Relaxed point defects in Zn2TiO4 (R-3)

Each is one defect in a periodic cell, named by the atoms that it adds and removes. Nearby atoms may have rearranged, and its site needn't be the most stable one. Unless it was free, the lattice is the bulk crystal's, which may come from another functional.

One interstitial H atom (HO96Ti24Zn48, charge +1), loosely relaxed in r2SCAN:
169
Lattice="-7.2077 12.4842 0 7.2077 12.4842 0 0 8.3228 -12.8481" pbc="T T T"
Zn -1.217 11.01 -12.067
O 0.214 13.975 -12.116
Zn -1.744 14.264 -12.051
Zn 2.936 16.36 -12.061
O 4.857 16.61 -12.054
O -2.405 17.783 -12.13
O 2.179 18.163 -12.125
Zn -4.284 20.473 -12.056
O -2.388 20.863 -12.055
O -2.348 26.21 -12.054
O 2.227 26.381 -12.055
Ti -1.228 27.669 -12.055
O -2.479 12.47 -12.044
Zn 5.492 18.449 -12.049
Zn -1.191 19.32 -12.049
O 4.806 21.932 -11.967
O -5.021 22.341 -11.951
O 0.094 22.324 -12.042
Ti -1.717 22.548 -12.046
Ti 2.927 24.692 -12.05
O 0.231 30.618 -11.971
O -0.099 10.972 -10.454
O -4.884 19.58 -10.451
O -2.232 23.428 -10.512
O 2.396 23.837 -10.524
Zn -2.785 25.289 -10.45
O -0.224 27.628 -10.528
Ti 1.679 10.674 -10.431
Zn 1.133 14.087 -10.447
O -2.175 15.134 -10.36
O 2.436 15.512 -10.364
O -4.841 16.692 -10.437
Zn -2.916 16.954 -10.443
Ti -5.977 18.11 -10.443
Zn 1.72 19.027 -10.44
O -0.223 19.303 -10.358
O 4.985 19.398 -10.44
O 2.47 20.819 -10.44
Ti 4.269 21.079 -10.441
Zn 1.192 22.277 -10.443
Zn 1.735 27.342 -10.449
O 2.4 12.469 -10.092
H 2.418 12.511 -9.055
O 2.105 9.791 -8.928
O -6.984 18.136 -8.914
O 4.811 21.939 -8.919
Zn -1.224 11.013 -8.836
O -2.399 12.552 -8.849
O 0.096 14.006 -8.826
Ti -1.724 14.239 -8.831
Ti 2.954 16.379 -8.829
O 4.75 16.637 -8.833
O -2.343 17.883 -8.833
O 2.23 18.053 -8.833
Zn 5.495 18.442 -8.829
Ti -1.235 19.337 -8.834
Zn -4.286 20.46 -8.833
O -2.374 20.762 -8.837
O 0.224 22.31 -8.756
Zn -1.719 22.582 -8.824
Zn 2.898 24.66 -8.838
O 2.183 26.498 -8.757
Zn -1.15 27.695 -8.826
O -2.322 26.081 -8.743
O 2.466 12.497 -7.519
O -2.188 15.125 -7.305
O 2.435 15.496 -7.31
O -0.227 19.307 -7.312
Zn 1.689 10.687 -7.21
O -0.228 11.007 -7.158
Ti 4.303 12.763 -7.238
Zn 1.178 13.99 -7.213
Ti -5.49 14.896 -7.224
O -4.817 16.584 -7.213
Zn -2.914 16.964 -7.225
Zn -6.014 18.113 -7.222
Zn 1.728 19.024 -7.229
O 2.367 20.855 -7.233
Zn 4.294 21.111 -7.228
Ti 1.235 22.277 -7.23
O -2.236 23.558 -7.218
O 2.334 23.737 -7.232
O -0.097 27.616 -7.212
O 5.034 19.296 -7.142
O -4.815 19.671 -7.142
O 4.771 13.622 -5.71
O -5.016 14.001 -5.702
O 0.225 22.307 -5.705
O 0.105 5.666 -5.615
O -2.329 9.557 -5.624
O 2.242 9.747 -5.633
Ti -1.237 11.02 -5.622
Zn -4.295 12.177 -5.623
O -2.367 12.441 -5.621
Zn -1.737 14.275 -5.616
Zn 6 15.174 -5.619
Zn 2.915 16.336 -5.612
O 4.817 16.709 -5.624
Ti 5.501 18.396 -5.618
Zn -1.185 19.325 -5.621
Ti -4.27 20.532 -5.622
O -2.471 20.784 -5.632
Zn -1.712 22.57 -5.609
O 0.225 13.977 -5.548
O -2.413 17.781 -5.536
O 2.177 18.162 -5.547
O -2.168 6.8 -4.089
O 2.396 7.199 -4.098
O -0.225 10.989 -4.1
O 2.365 12.517 -4.093
Zn 1.194 5.634 -4.016
Zn -2.906 8.632 -4.019
Zn 1.722 10.683 -4.008
Zn 4.292 12.77 -4.005
Ti 1.234 13.942 -4.019
Zn -5.488 14.866 -4.025
O -2.217 15.238 -4.008
O 2.331 15.403 -4.016
O -4.734 16.657 -3.977
Ti -2.935 16.92 -4.01
Ti 1.712 19.055 -4.019
O -0.101 19.297 -4.018
O 2.397 20.74 -4.019
Zn 1.207 22.276 -4.018
O -4.807 11.348 -3.937
O 6.981 15.125 -3.94
O -2.178 23.445 -3.936
O 0.227 13.962 -2.492
O -2.405 17.786 -2.487
O 2.183 18.157 -2.496
Zn -1.72 5.939 -2.407
Zn 2.912 8.006 -2.407
Zn -1.188 11.008 -2.411
Ti -4.272 12.208 -2.415
O -2.474 12.464 -2.41
O 4.865 13.714 -2.414
O -4.974 13.899 -2.413
Zn -1.715 14.25 -2.41
Ti 5.973 15.169 -2.415
Zn 2.913 16.338 -2.41
O 4.843 16.592 -2.413
Zn -1.198 19.337 -2.417
O -2.394 20.868 -2.412
O 0.106 22.312 -2.415
Ti -1.706 22.551 -2.409
O 0.239 5.626 -2.317
O -2.402 9.456 -2.332
O 2.179 9.839 -2.329
O -0.226 2.655 -0.885
O 5.03 10.964 -0.888
O -4.816 11.36 -0.888
Ti 1.237 5.622 -0.79
O -2.216 6.913 -0.808
O 2.332 7.082 -0.799
Ti -2.932 8.597 -0.808
Ti 1.709 10.734 -0.804
O -0.102 10.972 -0.806
O 2.388 12.42 -0.816
Zn 4.292 12.791 -0.807
Zn 1.198 13.957 -0.801
Zn -5.49 14.854 -0.824
Zn -2.911 16.941 -0.819
Zn 1.724 19.029 -0.817
O 2.477 20.82 -0.805
Zn 1.193 22.274 -0.814
O -2.184 15.12 -0.723
O 2.398 15.506 -0.724
O -4.839 16.68 -0.674
O -0.221 19.307 -0.729

One interstitial H atom (HO96Ti24Zn48, charge -1), relaxed in r2SCAN:
169
Lattice="-7.2077 12.4842 0 7.2077 12.4842 0 0 8.3228 -12.8481" pbc="T T T"
O -2.385 17.757 -12.151
O 0.22 13.955 -12.132
Zn -1.72 14.239 -12.059
O 2.155 18.17 -12.112
O -2.404 20.863 -12.058
O 2.227 26.345 -12.073
Zn -1.172 10.993 -12.021
O -2.467 12.445 -12.039
Zn 2.903 16.354 -12.007
O 4.83 16.588 -12.015
Zn 5.481 18.418 -12.04
Zn -1.216 19.328 -12.049
Zn -4.308 20.463 -11.98
O 4.797 21.94 -11.951
O -5.021 22.313 -11.955
O 0.101 22.316 -12.036
Ti -1.717 22.543 -12.033
Ti 2.942 24.667 -12.046
O -2.342 26.184 -12.037
Ti -1.245 27.645 -12.046
O 0.212 30.571 -12.028
O -4.817 16.618 -10.567
O 2.391 12.443 -10.46
Zn -2.91 16.921 -10.459
Ti -5.986 18.01 -10.499
O -2.188 23.43 -10.507
O 2.393 23.837 -10.509
Zn 1.71 27.299 -10.461
O -0.245 27.571 -10.525
Ti 1.736 10.746 -10.433
O -0.088 10.958 -10.417
Zn 1.173 13.957 -10.425
O -2.162 15.105 -10.374
Zn 1.661 19.044 -10.428
O 4.976 19.391 -10.44
O -4.919 19.497 -10.43
O 2.453 20.825 -10.432
Ti 4.258 21.073 -10.432
Zn 1.165 22.286 -10.411
Zn -2.903 25.271 -10.419
O 2.356 15.519 -10.339
O -0.276 19.35 -10.345
O 0.172 30.335 -9.026
O 2.279 9.906 -8.919
O -2.32 17.824 -8.855
Zn 5.519 18.394 -8.855
O 4.793 21.945 -8.917
Zn -1.206 11.009 -8.825
O -2.383 12.561 -8.819
O 0.093 14.014 -8.805
Ti -1.725 14.262 -8.811
Ti 2.892 16.379 -8.817
O 4.687 16.62 -8.831
O 2.181 18.065 -8.83
Ti -1.326 19.351 -8.83
O -2.53 20.708 -8.833
Zn -1.831 22.508 -8.818
Zn 2.915 24.697 -8.835
O 2.178 26.523 -8.755
Zn -1.202 27.679 -8.833
Zn -4.605 20.426 -8.679
O 0.169 22.3 -8.741
O -2.413 26.095 -8.735
H 0.958 7.599 -8.053
Zn -6.015 18.455 -7.353
O -2.247 15.173 -7.311
O 2.386 15.516 -7.285
O -4.934 16.683 -7.28
O -0.276 19.345 -7.316
Zn 1.728 10.659 -7.21
O 2.469 12.477 -7.205
Ti 4.269 12.739 -7.216
Zn 1.196 13.94 -7.211
Ti -5.513 14.971 -7.244
Zn -3.041 17.08 -7.199
Zn 1.674 19.039 -7.234
O 5.022 19.264 -7.176
O 2.352 20.863 -7.236
Zn 4.289 21.081 -7.243
Ti 1.23 22.298 -7.246
O -2.225 23.537 -7.209
O 2.332 23.758 -7.244
O -0.13 27.566 -7.226
O -0.211 10.994 -7.147
O -4.218 19.384 -6.908
O 0.146 5.743 -5.668
O 2.261 9.635 -5.651
O 4.794 13.601 -5.688
O -5.004 14.057 -5.725
Ti 5.538 18.393 -5.652
O 0.27 22.365 -5.698
O -2.331 9.55 -5.649
Ti -1.235 11.016 -5.633
Zn -4.299 12.227 -5.641
O -2.361 12.445 -5.63
Zn -1.748 14.299 -5.65
Zn 6.008 15.144 -5.617
Zn 2.934 16.347 -5.615
O 4.847 16.706 -5.613
O 2.168 18.17 -5.556
Zn -1.151 19.292 -5.595
Zn -1.664 22.636 -5.588
O 0.211 13.984 -5.531
O -2.291 17.694 -5.5
Ti -4.082 20.479 -5.502
O -2.307 20.83 -5.36
Zn 1.226 5.646 -4.061
O -2.159 6.794 -4.123
Zn 1.743 10.635 -4.065
O -0.215 10.961 -4.113
O 2.49 7.153 -3.999
Zn -2.889 8.626 -4.041
O 2.342 12.496 -4.026
Zn 4.264 12.787 -3.997
Ti 1.234 13.94 -4.018
Zn -5.474 14.874 -4.023
O -2.224 15.196 -3.994
O 2.35 15.394 -4.02
O -4.712 16.658 -4.028
Ti -2.906 16.892 -3.991
Ti 1.739 19.053 -4.013
O -0.067 19.27 -3.975
O 2.412 20.745 -4.024
Zn 1.245 22.296 -4.019
O -4.784 11.377 -3.943
O 6.992 15.124 -3.929
O -2.178 23.472 -3.899
O 0.238 13.976 -2.482
O -2.373 17.758 -2.466
O 2.22 18.151 -2.494
O 0.255 5.652 -2.353
Zn -1.695 5.941 -2.441
Zn -1.174 10.996 -2.424
Ti -4.258 12.214 -2.401
O -2.456 12.453 -2.405
O 4.861 13.723 -2.4
O -4.966 13.901 -2.409
Zn -1.706 14.243 -2.393
Ti 5.985 15.165 -2.402
Zn 2.935 16.326 -2.414
O 4.863 16.594 -2.409
Zn -1.201 19.329 -2.4
O 0.125 22.332 -2.431
Ti -1.688 22.565 -2.388
Zn 2.934 8.022 -2.337
O -2.373 9.432 -2.348
O 2.174 9.845 -2.329
O -2.367 20.879 -2.311
O -0.221 2.641 -0.871
O 5.05 10.98 -0.871
O -4.791 11.36 -0.873
O 2.489 20.809 -0.857
Ti 1.235 5.62 -0.808
O -2.208 6.889 -0.824
O 2.322 7.088 -0.758
Ti -2.918 8.575 -0.826
Ti 1.703 10.733 -0.801
O -0.108 10.977 -0.805
O 2.394 12.414 -0.795
Zn 4.296 12.802 -0.79
Zn 1.2 13.95 -0.788
Zn -5.471 14.841 -0.791
O -4.842 16.68 -0.809
Zn -2.915 16.929 -0.79
Zn 1.725 19.02 -0.816
Zn 1.218 22.279 -0.83
O -2.177 15.115 -0.714
O 2.422 15.484 -0.728
O -0.216 19.283 -0.712
